Relaxed point defects in Li2SbIn3O8 (P4332)

Each is one defect in a periodic cell, named by the atoms that it adds and removes. Nearby atoms may have rearranged, and its site needn't be the most stable one. Unless it was free, the lattice is the bulk crystal's, which may come from another functional.

Li in place of one In atom (In23Li17O64Sb8, charge -1, atomic moments summing to 0.8 μB), loosely relaxed in r2SCAN:
112
Lattice="8.9392 8.9392 0 8.9392 0 -8.9392 0 8.9392 -8.9392" pbc="T T T"
Li 15.683 15.618 -15.681
Li 11.161 11.172 -15.603
Sb 10.056 7.823 -14.529
O 8.05 7.875 -14.501
In 7.812 10.063 -14.517
In 14.49 12.275 -14.517
In 12.283 14.512 -14.527
O 10.012 9.842 -14.449
O 12.339 12.383 -14.367
O 14.477 14.495 -14.307
Li 13.364 8.974 -13.38
O 10.003 7.871 -12.522
O 7.881 9.99 -12.375
O 7.604 5.632 -12.254
O 5.644 7.609 -12.264
In 7.83 7.845 -12.282
O 14.48 12.543 -12.328
O 12.531 14.535 -12.324
Sb 14.538 14.541 -12.304
In 10.004 10.127 -12.2
O 10.091 12.31 -12.242
In 12.234 12.37 -12.169
O 12.218 10.151 -12.057
Li 11.186 6.753 -11.178
Li 15.6 11.18 -11.16
Li 11.208 15.661 -11.229
Li 6.751 11.207 -11.124
O 5.629 5.646 -10.295
In 10.057 3.369 -10.074
In 7.834 5.609 -10.064
O 7.742 7.749 -10.141
Sb 3.351 10.062 -10.058
O 10.278 10.053 -10.084
In 7.888 14.402 -10.142
O 10.023 14.46 -10.076
O 9.978 5.512 -9.984
In 5.602 7.829 -10.048
In 14.557 7.803 -10.037
O 12.347 8.049 -10.006
O 3.388 8.058 -10.017
O 5.354 10.015 -10.022
O 14.291 9.994 -10.016
Sb 12.249 10.086 -10.034
O 12.238 12.057 -10.049
O 7.87 3.395 -9.836
Li 10.072 12.1 -9.845
O 7.87 12.279 -9.83
Li 8.974 9.005 -8.955
Li 13.354 13.356 -8.976
Li 4.513 13.395 -8.947
Li 8.946 17.834 -8.944
O 3.393 10.026 -8.052
O 12.347 10.002 -8.021
O 9.828 3.402 -7.861
O 7.858 5.362 -7.875
O 5.5 7.908 -7.907
O 14.465 7.889 -7.895
Sb 7.863 12.27 -7.86
O 7.888 14.292 -7.92
In 10.102 14.442 -7.9
O 7.78 1.346 -7.794
O 5.817 3.317 -7.784
Sb 7.82 3.353 -7.83
In 10.07 5.592 -7.842
O 3.289 5.67 -7.756
In 3.358 7.81 -7.826
In 12.315 7.805 -7.83
In 14.525 10.04 -7.821
In 5.589 10.054 -7.806
O 7.765 10.256 -7.769
O 5.818 12.25 -7.762
O 9.833 12.321 -7.819
O 12.213 5.657 -7.735
O 1.158 7.75 -7.606
O 10.095 7.774 -7.6
Li 11.135 11.186 -6.769
Li 6.701 6.712 -6.704
O 7.782 3.313 -5.825
O 7.762 12.241 -5.821
O 5.67 1.2 -5.674
O 5.643 10.132 -5.654
In 5.567 3.342 -5.6
In 3.335 5.575 -5.614
O 1.165 5.817 -5.639
O 10.095 5.828 -5.632
O 3.121 7.794 -5.636
Sb 10.052 7.837 -5.599
O 12.059 7.785 -5.637
O 8.046 7.876 -5.552
In 7.795 10.069 -5.57
O 3.427 3.434 -5.514
O 10.014 9.836 -5.541
O 5.523 5.558 -5.377
Li 8.895 4.537 -4.501
Li 13.407 8.938 -4.479
Li 8.927 13.409 -4.521
O 10.015 7.866 -3.593
In 3.339 3.356 -3.373
O 5.544 3.589 -3.416
O 3.569 5.547 -3.4
Sb 5.575 5.598 -3.369
O 7.581 5.621 -3.366
O 7.897 9.975 -3.423
In 10.04 10.074 -3.359
O 1.196 3.277 -3.277
O 5.632 7.601 -3.321
In 7.825 7.828 -3.337
O 3.313 1.168 -3.127
O 5.634 5.619 -1.372
O 1.344 1.156 -1.169
O 3.303 3.129 -1.159
O 7.766 7.663 -1.211

Sb in place of one O atom (In24Li16O63Sb9, charge +1), loosely relaxed in r2SCAN:
112
Lattice="8.9392 8.9392 0 8.9392 0 -8.9392 0 8.9392 -8.9392" pbc="T T T"
Li 10.317 10.252 -16.519
Li 15.662 15.639 -15.618
Sb 11.928 12.225 -15.291
Sb 10.076 7.825 -14.528
O 8.07 7.893 -14.485
O 10.03 9.832 -14.539
In 7.814 10.081 -14.511
In 14.608 12.393 -14.536
O 14.469 14.625 -14.19
In 12.262 14.778 -14.176
Li 4.51 8.991 -13.371
O 10.056 7.902 -12.528
O 7.956 10.032 -12.382
In 7.873 7.896 -12.262
In 10.099 10.117 -12.324
O 14.557 12.589 -12.3
O 7.676 5.681 -12.209
O 5.697 7.656 -12.198
O 10.205 12.249 -12.205
In 12.359 12.364 -12.237
Sb 14.619 14.587 -12.195
O 12.304 10.14 -12.07
O 12.602 14.574 -12.082
Li 11.21 6.725 -11.176
Li 6.746 11.208 -11.168
Li 15.647 11.201 -11.182
Li 11.203 15.688 -11.08
O 5.725 5.689 -10.205
In 10.054 3.4 -10.113
O 7.818 7.807 -10.12
In 14.519 7.78 -10.069
Sb 3.369 10.03 -10.089
O 10.322 10.108 -10.123
O 12.298 12.059 -10.068
In 10.116 12.332 -10.068
In 7.846 14.516 -10.099
In 7.919 5.674 -10.025
In 5.676 7.88 -10.003
O 3.439 8.032 -10.035
O 12.323 8.015 -9.995
O 5.37 10.046 -10.008
Sb 12.313 10.047 -10.048
O 14.314 9.964 -10.009
O 9.993 14.481 -9.992
O 7.839 3.435 -9.892
O 10.051 5.533 -9.88
O 7.939 12.326 -9.874
Li 4.493 4.471 -8.954
Li 8.975 8.994 -8.953
Li 4.605 13.293 -9.039
O 3.356 9.93 -8.101
O 9.73 3.335 -7.966
O 12.349 9.978 -8.047
Sb 7.745 3.344 -7.894
O 7.836 5.355 -7.854
O 14.408 7.81 -7.905
O 5.546 7.946 -7.875
O 5.907 12.282 -7.868
Sb 7.881 12.292 -7.861
O 9.876 12.363 -7.871
O 7.885 14.311 -7.903
In 10.066 14.569 -7.857
O 7.799 1.316 -7.819
O 5.768 3.263 -7.814
O 3.27 5.651 -7.753
In 3.421 7.762 -7.838
In 12.296 7.764 -7.814
In 14.529 9.974 -7.801
In 5.57 10.1 -7.781
O 7.8 10.296 -7.779
In 10.01 5.539 -7.721
O 10.14 7.735 -7.606
O 1.17 7.858 -7.61
O 12.177 5.358 -7.452
Li 6.697 6.731 -6.689
Li 11.184 11.187 -6.719
O 7.761 3.306 -5.877
O 7.818 12.299 -5.835
O 5.678 1.181 -5.676
O 1.161 5.831 -5.65
In 5.564 3.332 -5.616
In 3.342 5.561 -5.608
O 10.065 5.917 -5.552
O 3.139 7.773 -5.649
O 8.025 7.919 -5.579
Sb 10.014 7.908 -5.602
O 12.048 7.894 -5.634
O 10.002 9.889 -5.555
In 7.795 10.108 -5.567
O 5.684 10.171 -5.646
O 3.431 3.423 -5.515
O 5.532 5.543 -5.388
Li 0.014 4.5 -4.494
Li 8.936 4.49 -4.481
Li 4.497 8.937 -4.474
O 10.001 7.91 -3.593
In 3.354 3.346 -3.375
O 5.56 3.569 -3.426
O 3.583 5.53 -3.401
Sb 5.591 5.575 -3.387
In 7.802 7.842 -3.369
O 7.894 9.99 -3.421
O 1.205 3.29 -3.288
O 7.596 5.625 -3.343
O 5.623 7.581 -3.336
In 10.024 10.092 -3.342
O 3.301 1.159 -3.141
O 5.628 5.602 -1.376
O 3.306 3.103 -1.164
O 7.713 7.715 -1.231
O 1.345 1.151 -1.127
Li 8.831 8.834 -0.145

Sb in place of one O atom (In24Li16O63Sb9, charge +3), loosely relaxed in r2SCAN:
112
Lattice="8.9392 8.9392 0 8.9392 0 -8.9392 0 8.9392 -8.9392" pbc="T T T"
Li 12.512 12.566 -16.927
Li 15.628 15.611 -15.639
Sb 10.927 10.969 -15.433
O 12.278 12.268 -14.662
Sb 9.983 7.876 -14.459
In 14.589 12.274 -14.488
In 12.269 14.571 -14.488
O 7.858 7.753 -14.406
In 7.614 9.886 -14.416
O 14.399 14.408 -14.249
Li 8.936 4.512 -13.427
O 9.921 7.719 -12.339
O 7.844 9.881 -12.317
O 10.113 12.044 -12.278
In 12.228 12.197 -12.256
O 14.38 12.438 -12.342
O 12.436 14.364 -12.336
O 7.504 5.494 -12.166
O 5.538 7.515 -12.193
In 7.762 7.697 -12.222
Sb 14.452 14.455 -12.221
In 9.966 9.872 -12.124
O 12.196 10.033 -12.052
Li 11.177 6.682 -11.153
Li 15.606 11.099 -11.166
Li 6.693 11.186 -11.166
Li 11.115 15.624 -11.163
O 5.533 5.564 -10.222
In 10.018 3.386 -10.137
O 7.657 7.67 -10.065
In 14.564 7.845 -10.085
Sb 3.319 10.088 -10.056
O 12.203 12.013 -10.079
In 10.029 12.267 -10.066
In 7.89 14.563 -10.108
In 7.746 5.538 -9.978
In 5.533 7.783 -10.008
O 12.334 8.009 -10.005
Sb 12.273 10.013 -10.023
O 14.285 10.004 -10.014
O 10.258 10.055 -10.023
O 9.996 14.405 -9.997
O 9.913 5.47 -9.913
O 3.333 8.113 -9.904
O 5.29 10.016 -9.913
O 7.831 12.322 -9.849
O 7.899 3.315 -9.729
Li 4.961 13.554 -9.152
Li 8.933 17.79 -8.956
Li 8.928 8.919 -8.893
Li 13.329 13.351 -8.903
O 12.332 9.975 -8.034
O 14.448 7.849 -7.923
O 5.438 7.903 -7.868
O 3.292 10.251 -7.898
O 9.793 12.345 -7.867
O 7.805 14.297 -7.905
O 9.973 3.317 -7.773
O 7.891 5.242 -7.787
In 10.029 5.639 -7.818
In 3.327 7.712 -7.768
In 12.322 7.756 -7.839
In 5.628 10 -7.766
In 14.498 9.986 -7.798
O 7.755 10.3 -7.785
O 5.733 12.269 -7.776
Sb 7.803 12.305 -7.848
In 10.033 14.532 -7.819
O 7.822 1.264 -7.696
O 5.814 3.241 -7.738
Sb 7.788 3.256 -7.747
O 12.213 5.541 -7.718
O 3.236 5.597 -7.717
O 1.155 7.779 -7.636
O 10.115 7.77 -7.596
Li 11.16 11.178 -6.703
Li 6.669 6.691 -6.639
O 7.83 3.167 -5.762
O 7.783 12.26 -5.839
O 5.549 1.172 -5.652
O 5.655 10.158 -5.652
In 5.52 3.315 -5.575
In 3.303 5.578 -5.568
O 10.11 5.809 -5.628
O 1.12 5.876 -5.608
O 3.158 7.783 -5.625
Sb 10.058 7.841 -5.588
O 12.067 7.779 -5.648
O 8.058 7.882 -5.578
In 7.834 10.071 -5.575
O 3.396 3.437 -5.484
O 10.031 9.838 -5.548
O 5.537 5.517 -5.396
Li 13.339 8.916 -4.458
Li 8.876 4.451 -4.443
Li 4.479 8.839 -4.444
O 10.033 7.873 -3.586
O 5.559 3.581 -3.39
O 3.61 5.549 -3.368
Sb 5.621 5.6 -3.411
O 7.625 5.629 -3.359
O 5.66 7.602 -3.361
In 7.835 7.849 -3.366
O 7.91 10.002 -3.44
In 10.047 10.083 -3.369
O 1.217 3.286 -3.287
In 3.355 3.388 -3.349
O 3.317 1.203 -3.088
O 5.711 5.691 -1.419
O 7.767 7.76 -1.231
O 1.337 1.205 -1.133
O 3.306 3.162 -1.031

Sb in place of one O atom (In24Li16O63Sb9, charge +5), loosely relaxed in r2SCAN:
112
Lattice="8.9392 8.9392 0 8.9392 0 -8.9392 0 8.9392 -8.9392" pbc="T T T"
Li 9.855 9.891 -16.936
Li 15.685 15.664 -15.727
Sb 11.41 11.406 -15.411
O 10.172 10.015 -14.652
Sb 10.087 7.795 -14.546
O 8.122 7.979 -14.485
In 14.798 12.428 -14.478
In 7.76 10.102 -14.444
In 12.345 14.796 -14.387
O 14.48 14.517 -14.25
Li 13.424 8.915 -13.3
O 10.069 7.968 -12.576
O 8.005 10.029 -12.361
O 10.333 12.244 -12.303
O 14.52 12.567 -12.344
O 12.572 14.473 -12.301
O 7.65 5.666 -12.211
O 5.668 7.645 -12.211
In 7.88 7.886 -12.235
In 10.123 10.112 -12.242
Sb 14.603 14.597 -12.219
O 12.319 10.166 -12.024
In 12.432 12.339 -12.021
Li 11.257 6.711 -11.161
Li 6.715 11.25 -11.166
Li 11.096 15.681 -11.155
Li 15.67 11.088 -11.131
O 5.67 5.664 -10.232
In 10.098 3.428 -10.115
O 7.778 7.777 -10.103
In 14.489 7.777 -10.079
Sb 3.335 10.085 -10.086
O 10.31 10.13 -10.092
In 10.076 12.324 -10.075
In 7.798 14.478 -10.103
In 7.89 5.644 -9.999
In 5.645 7.876 -9.993
O 12.302 8.036 -9.989
Sb 12.306 10.042 -9.984
O 14.311 9.984 -9.991
O 12.276 12.066 -9.951
O 9.966 14.459 -10.022
O 10.031 5.514 -9.876
O 3.395 8.119 -9.903
O 5.306 10.065 -9.912
O 7.977 3.395 -9.753
O 7.892 12.295 -9.841
Li 4.577 13.422 -8.964
Li 4.476 4.452 -8.851
Li 8.974 8.972 -8.905
O 12.362 9.991 -8.005
O 14.459 7.854 -7.913
O 5.519 7.999 -7.851
O 3.234 10.17 -7.863
O 9.875 12.357 -7.886
O 7.888 14.306 -7.895
In 10.081 14.544 -7.89
O 7.897 1.329 -7.762
O 5.832 3.268 -7.778
Sb 7.789 3.337 -7.788
O 7.97 5.307 -7.81
In 10.116 5.632 -7.757
In 3.432 7.761 -7.78
In 12.327 7.801 -7.805
In 14.551 9.986 -7.797
In 5.637 10.119 -7.767
Sb 7.896 12.301 -7.835
O 10.018 3.225 -7.708
O 3.268 5.671 -7.739
O 7.787 10.304 -7.746
O 5.855 12.315 -7.711
O 10.133 7.783 -7.571
O 1.17 7.9 -7.618
O 12.248 5.572 -7.546
Li 11.175 11.172 -6.704
Li 6.711 6.716 -6.623
O 7.823 3.306 -5.809
O 7.929 12.272 -5.811
O 5.67 1.199 -5.669
O 1.16 5.837 -5.673
In 5.537 3.338 -5.596
In 3.341 5.542 -5.6
O 10.171 5.854 -5.562
O 3.127 7.825 -5.639
O 8.039 7.887 -5.579
Sb 10.044 7.893 -5.575
O 12.068 7.926 -5.603
In 7.803 10.071 -5.553
O 5.576 10.329 -5.634
O 3.409 3.414 -5.525
O 9.992 9.872 -5.52
O 5.522 5.533 -5.387
Li 4.45 0.087 -4.463
Li 0.089 4.476 -4.488
Li 8.918 4.577 -4.458
O 9.986 7.886 -3.569
In 3.336 3.343 -3.396
O 5.531 3.551 -3.416
O 3.551 5.524 -3.406
Sb 5.562 5.561 -3.377
In 7.778 7.795 -3.395
O 7.857 9.962 -3.42
O 1.198 3.266 -3.265
O 7.567 5.589 -3.345
O 5.596 7.567 -3.345
In 9.988 10.08 -3.333
O 3.266 1.158 -3.104
O 5.594 5.595 -1.371
O 7.663 7.654 -1.281
O 3.3 3.124 -1.113
O 1.325 1.165 -1.038
Li 8.739 8.643 -0.269

Sb in place of one O atom (In24Li16O63Sb9, charge +7), loosely relaxed in r2SCAN:
112
Lattice="8.9392 8.9392 0 8.9392 0 -8.9392 0 8.9392 -8.9392" pbc="T T T"
Sb 12.307 12.438 -16.985
Li 10.256 10.278 -16.347
Li 15.69 15.693 -15.671
Sb 10.071 7.801 -14.518
O 8.062 7.852 -14.498
O 10.029 9.805 -14.512
In 7.844 10.049 -14.498
In 14.741 12.38 -14.371
O 14.347 14.446 -14.204
In 12.25 14.815 -14.23
Li 9.01 4.584 -13.44
Li 13.354 8.903 -13.309
O 10.044 7.849 -12.525
O 7.992 9.982 -12.383
In 7.863 7.851 -12.289
In 10.138 10.064 -12.338
O 10.283 12.24 -12.281
O 14.47 12.541 -12.273
O 7.595 5.622 -12.213
O 5.624 7.621 -12.208
O 12.516 14.464 -12.188
Sb 14.553 14.576 -12.167
O 12.316 10.144 -12.003
In 12.374 12.307 -12.014
Li 6.835 11.017 -11.338
Li 11.225 6.751 -11.201
Li 15.588 11.048 -11.102
Li 11.081 15.649 -11.112
In 9.905 3.421 -10.189
O 5.648 5.674 -10.194
O 7.761 7.794 -10.126
Sb 3.364 10.026 -10.131
O 10.271 10.119 -10.125
In 10.036 12.3 -10.128
Li 5.581 12.631 -10.098
In 7.83 14.579 -10.058
In 7.852 5.682 -10.019
In 14.493 7.783 -10.039
In 5.651 7.877 -10.002
O 12.287 8.022 -9.966
Sb 12.272 10.037 -9.979
O 9.946 14.427 -9.994
O 3.41 8.1 -9.918
O 14.282 9.974 -9.943
O 5.331 10.126 -9.933
O 12.232 12.051 -9.944
O 7.843 3.424 -9.764
O 9.984 5.498 -9.841
O 7.736 12.322 -9.767
Li 9.017 8.937 -9.036
Li 13.34 13.366 -8.849
O 12.315 9.991 -7.991
O 3.34 10.386 -8.043
O 10.364 3.385 -7.891
O 14.388 7.814 -7.87
O 5.491 7.963 -7.861
O 9.945 12.345 -7.908
In 10.11 14.586 -7.88
O 7.885 1.399 -7.801
Sb 7.586 3.357 -7.814
O 7.838 5.317 -7.818
O 3.288 5.65 -7.76
In 3.4 7.732 -7.777
In 12.281 7.842 -7.811
In 14.502 9.957 -7.757
Sb 8.034 12.31 -7.799
O 7.858 14.265 -7.845
O 5.676 3.253 -7.739
In 9.931 5.632 -7.706
In 5.592 10.029 -7.702
O 7.689 10.382 -7.732
O 10.123 7.752 -7.583
O 1.213 7.888 -7.619
O 5.246 12.301 -7.618
O 12.18 5.344 -7.453
Li 11.248 11.189 -6.728
Li 6.673 6.696 -6.589
O 7.805 3.318 -5.857
O 7.844 12.299 -5.828
O 1.182 5.815 -5.691
O 5.72 1.18 -5.645
In 3.375 5.567 -5.624
O 10.137 5.878 -5.559
O 3.148 7.789 -5.641
O 8.026 7.904 -5.556
Sb 10.013 7.918 -5.578
O 12.047 7.907 -5.639
O 9.975 9.897 -5.558
O 5.623 10.303 -5.6
In 5.561 3.295 -5.505
O 3.441 3.425 -5.536
In 7.78 10.068 -5.511
O 5.563 5.495 -5.365
Li 4.523 0.07 -4.484
Li 8.934 4.516 -4.44
O 10.025 7.923 -3.578
In 3.305 3.436 -3.452
O 3.592 5.561 -3.411
Sb 5.606 5.621 -3.381
O 7.897 10.01 -3.393
In 10.028 10.108 -3.375
O 1.203 3.312 -3.297
O 5.529 3.572 -3.281
O 7.612 5.639 -3.315
O 5.631 7.611 -3.314
In 7.812 7.848 -3.312
O 3.324 1.276 -3.121
O 5.65 5.599 -1.374
O 7.703 7.754 -1.18
O 1.396 1.27 -1.13
O 3.41 3.258 -1.041
Li 8.819 8.856 -0.096

Sb in place of one O atom (In24Li16O63Sb9, charge -1), loosely relaxed in r2SCAN:
112
Lattice="8.9392 8.9392 0 8.9392 0 -8.9392 0 8.9392 -8.9392" pbc="T T T"
Li 13.433 13.426 -17.847
Li 10.39 10.39 -16.432
Li 15.661 15.646 -15.607
Sb 11.947 11.949 -14.903
O 9.92 9.768 -14.554
O 8.028 7.836 -14.467
Sb 10.032 7.795 -14.526
In 7.76 10.034 -14.505
In 14.606 12.332 -14.471
In 12.372 14.602 -14.514
O 14.593 14.614 -14.221
Li 8.918 4.498 -13.412
Li 13.418 8.978 -13.404
Li 8.98 13.429 -13.412
Li 13.413 17.854 -13.395
O 10.049 7.893 -12.527
O 7.941 10.015 -12.376
In 10.106 10.15 -12.365
O 7.676 5.692 -12.186
O 5.706 7.677 -12.197
In 7.883 7.886 -12.228
In 12.323 12.366 -12.242
O 14.61 12.612 -12.247
O 12.611 14.592 -12.23
Sb 14.598 14.601 -12.231
O 10.078 12.262 -12.127
O 12.281 10.065 -12.027
Li 6.748 11.205 -11.154
Li 15.642 11.22 -11.179
Li 11.223 15.661 -11.194
Li 11.205 6.739 -11.147
O 5.693 5.707 -10.215
In 10.036 3.385 -10.13
O 7.804 7.803 -10.088
O 3.427 8.027 -10.058
Sb 3.364 10.031 -10.102
O 10.303 10.1 -10.115
Sb 12.301 10.051 -10.064
O 12.278 12.071 -10.074
In 7.859 14.526 -10.094
O 10.017 5.515 -9.954
In 7.887 5.662 -10.011
In 14.525 7.799 -10.038
In 5.665 7.884 -10.003
O 12.339 8.046 -10.004
O 5.364 10.048 -10.001
O 14.316 10 -10.018
In 10.079 12.302 -10.043
O 10 14.471 -9.979
O 7.837 3.426 -9.863
O 7.896 12.339 -9.851
Li 13.44 13.418 -8.982
Li 8.974 8.974 -8.919
O 3.334 9.923 -8.128
O 12.347 10.045 -8.053
O 9.767 3.335 -7.968
Sb 7.792 3.365 -7.857
In 3.388 7.764 -7.857
O 5.517 7.944 -7.875
O 14.468 7.916 -7.897
O 9.85 12.345 -7.853
O 7.882 14.314 -7.894
In 10.067 14.536 -7.852
O 7.803 1.339 -7.81
O 5.798 3.315 -7.799
O 7.896 5.364 -7.844
In 10.151 5.53 -7.789
O 12.264 5.771 -7.819
In 12.297 7.857 -7.821
In 14.537 10.042 -7.831
O 7.779 10.3 -7.798
O 5.877 12.285 -7.832
Sb 7.84 12.297 -7.847
O 3.274 5.645 -7.749
In 5.526 10.11 -7.747
O 1.146 7.803 -7.612
O 10.097 7.778 -7.594
Li 6.74 6.744 -6.684
Li 11.181 11.179 -6.715
O 7.767 3.29 -5.847
O 7.83 12.272 -5.826
O 5.642 1.202 -5.683
O 3.103 7.77 -5.661
In 5.576 3.349 -5.606
In 3.352 5.579 -5.602
O 1.158 5.801 -5.639
O 10.073 5.866 -5.612
Sb 10.051 7.832 -5.596
O 12.071 7.827 -5.62
O 8.044 7.888 -5.556
O 5.761 10.084 -5.633
In 7.848 10.07 -5.596
O 3.435 3.438 -5.518
O 10.04 9.842 -5.549
O 5.537 5.556 -5.373
O 9.999 7.878 -3.579
In 3.349 3.35 -3.378
O 5.557 3.58 -3.419
O 3.581 5.536 -3.396
Sb 5.589 5.587 -3.365
In 7.798 7.854 -3.37
O 7.913 9.996 -3.427
In 10.038 10.066 -3.361
O 1.202 3.272 -3.311
O 7.591 5.633 -3.333
O 5.618 7.589 -3.318
O 3.312 1.154 -3.157
O 5.638 5.62 -1.363
O 1.338 1.141 -1.155
O 3.289 3.101 -1.188
O 7.726 7.727 -1.229
Li 8.851 8.852 -0.118

Sb in place of one O atom (In24Li16O63Sb9, charge +2, atomic moments summing to 0.6 μB), loosely relaxed in r2SCAN:
112
Lattice="8.9392 8.9392 0 8.9392 0 -8.9392 0 8.9392 -8.9392" pbc="T T T"
Li 10.241 10.123 -16.568
Li 15.674 15.651 -15.628
Sb 11.895 12.145 -15.444
Sb 10.074 7.824 -14.529
O 8.066 7.883 -14.482
O 10.018 9.831 -14.54
In 7.803 10.069 -14.497
In 14.676 12.41 -14.48
O 14.488 14.584 -14.212
In 12.316 14.772 -14.244
Li 4.522 9.003 -13.372
O 10.056 7.9 -12.529
O 7.946 10.021 -12.372
In 7.877 7.881 -12.261
In 10.086 10.114 -12.324
In 12.352 12.345 -12.294
O 14.557 12.58 -12.302
O 7.666 5.666 -12.21
O 5.693 7.642 -12.209
O 10.2 12.254 -12.238
O 12.59 14.559 -12.16
Sb 14.61 14.581 -12.196
O 12.296 10.137 -12.084
Li 11.21 6.741 -11.185
Li 6.742 11.204 -11.179
Li 15.656 11.19 -11.162
Li 11.192 15.678 -11.103
O 5.712 5.68 -10.212
In 10.081 3.406 -10.088
O 7.818 7.79 -10.117
In 14.49 7.777 -10.063
Sb 3.374 10.015 -10.093
O 10.32 10.131 -10.124
Sb 12.314 10.085 -10.07
O 12.294 12.09 -10.115
In 10.101 12.344 -10.09
In 7.831 14.524 -10.088
In 7.908 5.654 -10.029
In 5.681 7.874 -10.005
O 3.446 8.02 -10.043
O 12.304 8.052 -9.977
O 5.378 10.04 -10.007
O 14.315 9.978 -10.018
O 9.979 14.485 -9.995
O 7.881 3.426 -9.851
O 10.048 5.541 -9.884
O 7.907 12.33 -9.856
Li 4.654 13.26 -9.114
Li 4.486 4.469 -8.95
Li 8.969 9.007 -8.977
O 3.376 9.909 -8.101
O 12.359 10.07 -8.06
Sb 7.778 3.355 -7.856
O 9.784 3.371 -7.899
O 14.372 7.837 -7.893
O 5.558 7.937 -7.872
Sb 7.878 12.298 -7.85
O 9.868 12.366 -7.884
O 7.874 14.31 -7.889
In 10.066 14.573 -7.859
O 7.843 1.329 -7.811
O 5.799 3.282 -7.81
O 7.855 5.366 -7.841
O 3.268 5.646 -7.754
In 3.43 7.747 -7.843
In 12.273 7.929 -7.797
In 14.562 10.01 -7.825
In 5.595 10.079 -7.791
O 7.8 10.3 -7.773
O 5.876 12.285 -7.788
In 10.003 5.61 -7.748
O 10.155 7.765 -7.583
O 1.166 7.869 -7.614
O 12.125 5.162 -7.405
Li 6.69 6.711 -6.68
Li 11.18 11.224 -6.715
O 7.772 3.306 -5.85
O 7.854 12.291 -5.822
O 5.676 1.185 -5.693
O 1.159 5.831 -5.655
O 3.138 7.776 -5.653
In 5.561 3.335 -5.612
In 3.34 5.564 -5.604
O 10.115 5.898 -5.555
O 8.034 7.906 -5.568
Sb 10.022 7.895 -5.564
O 12.063 7.886 -5.634
In 7.801 10.095 -5.57
O 5.656 10.237 -5.65
O 3.428 3.426 -5.514
O 10.011 9.875 -5.543
O 5.531 5.545 -5.383
Li 0.043 4.51 -4.482
Li 8.909 4.497 -4.454
Li 4.467 8.929 -4.462
O 9.999 7.904 -3.569
In 3.353 3.344 -3.374
O 5.557 3.571 -3.42
O 3.578 5.531 -3.396
Sb 5.584 5.578 -3.382
In 7.788 7.845 -3.354
O 7.887 9.992 -3.429
O 1.207 3.291 -3.265
O 7.589 5.632 -3.332
O 5.609 7.585 -3.33
In 10.018 10.1 -3.324
O 3.297 1.156 -3.14
O 5.616 5.6 -1.368
O 7.686 7.719 -1.219
O 1.349 1.153 -1.103
O 3.322 3.093 -1.149
Li 8.809 8.815 -0.157

Sb in place of one O atom (In24Li16O63Sb9, charge +4, atomic moments summing to 0.7 μB), loosely relaxed in r2SCAN:
112
Lattice="8.9392 8.9392 0 8.9392 0 -8.9392 0 8.9392 -8.9392" pbc="T T T"
Li 12.521 12.555 -16.912
Li 15.621 15.603 -15.675
Sb 10.919 10.947 -15.417
O 12.248 12.247 -14.667
Sb 9.981 7.726 -14.473
In 14.586 12.272 -14.49
In 12.266 14.574 -14.49
O 7.936 7.805 -14.429
In 7.601 9.934 -14.426
O 14.403 14.413 -14.261
O 9.941 7.783 -12.424
O 7.874 9.891 -12.345
O 10.117 12.065 -12.278
O 14.391 12.449 -12.346
O 12.446 14.374 -12.34
O 7.521 5.53 -12.184
O 5.552 7.53 -12.201
In 7.751 7.728 -12.211
In 12.239 12.213 -12.247
Sb 14.461 14.466 -12.234
In 9.975 9.923 -12.103
O 12.185 10.044 -12.052
Li 15.611 11.097 -11.168
Li 6.683 11.209 -11.159
Li 11.107 15.625 -11.181
Li 11.206 6.68 -11.149
O 5.55 5.573 -10.234
In 10.026 3.38 -10.129
O 7.668 7.682 -10.071
In 14.563 7.849 -10.087
Sb 3.312 10.083 -10.058
O 12.2 12.019 -10.076
In 10.026 12.272 -10.065
In 7.881 14.563 -10.11
In 7.76 5.541 -9.985
In 5.532 7.781 -9.999
O 12.332 8.016 -10.007
Sb 12.274 10.018 -10.015
O 14.282 10.01 -10.015
O 10.256 10.056 -10.016
O 9.997 14.41 -10.001
O 9.922 5.469 -9.917
O 3.324 8.108 -9.891
O 5.282 10.008 -9.905
O 7.829 12.325 -9.85
O 7.911 3.315 -9.724
Li 4.942 13.552 -9.157
Li 8.909 17.807 -8.965
Li 8.932 8.925 -8.873
Li 13.344 13.352 -8.914
O 12.332 9.977 -8.031
O 5.431 7.901 -7.857
O 14.451 7.855 -7.925
O 3.272 10.231 -7.872
O 9.794 12.328 -7.872
O 7.823 14.296 -7.904
O 7.902 5.246 -7.791
In 10.04 5.64 -7.816
In 3.326 7.734 -7.763
In 12.324 7.756 -7.836
In 5.628 10.001 -7.762
In 14.493 9.991 -7.802
O 7.751 10.297 -7.785
O 5.728 12.268 -7.775
Sb 7.8 12.299 -7.847
In 10.046 14.492 -7.845
O 7.826 1.271 -7.68
O 5.815 3.245 -7.738
Sb 7.786 3.266 -7.746
O 9.986 3.293 -7.736
O 12.217 5.537 -7.716
O 3.235 5.622 -7.714
O 1.13 7.778 -7.579
O 10.118 7.769 -7.598
Li 11.155 11.152 -6.701
Li 6.688 6.691 -6.633
O 7.824 3.184 -5.758
O 7.78 12.253 -5.84
O 5.545 1.167 -5.651
In 5.518 3.314 -5.573
In 3.328 5.541 -5.581
O 1.122 5.777 -5.609
O 10.109 5.807 -5.627
O 3.086 7.799 -5.604
Sb 10.058 7.839 -5.59
O 12.067 7.781 -5.648
O 8.057 7.879 -5.578
In 7.828 10.065 -5.574
O 5.643 10.157 -5.649
O 3.398 3.417 -5.487
O 10.027 9.835 -5.546
O 5.534 5.521 -5.4
Li 13.321 8.92 -4.46
Li 8.922 13.375 -4.474
Li 8.879 4.48 -4.448
Li 4.483 8.866 -4.418
O 10.03 7.87 -3.588
O 5.553 3.585 -3.392
O 3.602 5.549 -3.386
Sb 5.618 5.605 -3.409
O 7.619 5.631 -3.359
O 5.653 7.605 -3.363
In 7.833 7.848 -3.366
O 7.906 9.999 -3.439
In 10.041 10.077 -3.367
O 1.218 3.278 -3.279
In 3.353 3.38 -3.348
O 3.313 1.198 -3.085
O 5.701 5.693 -1.42
O 7.764 7.758 -1.229
O 1.333 1.197 -1.122
O 3.305 3.153 -1.02
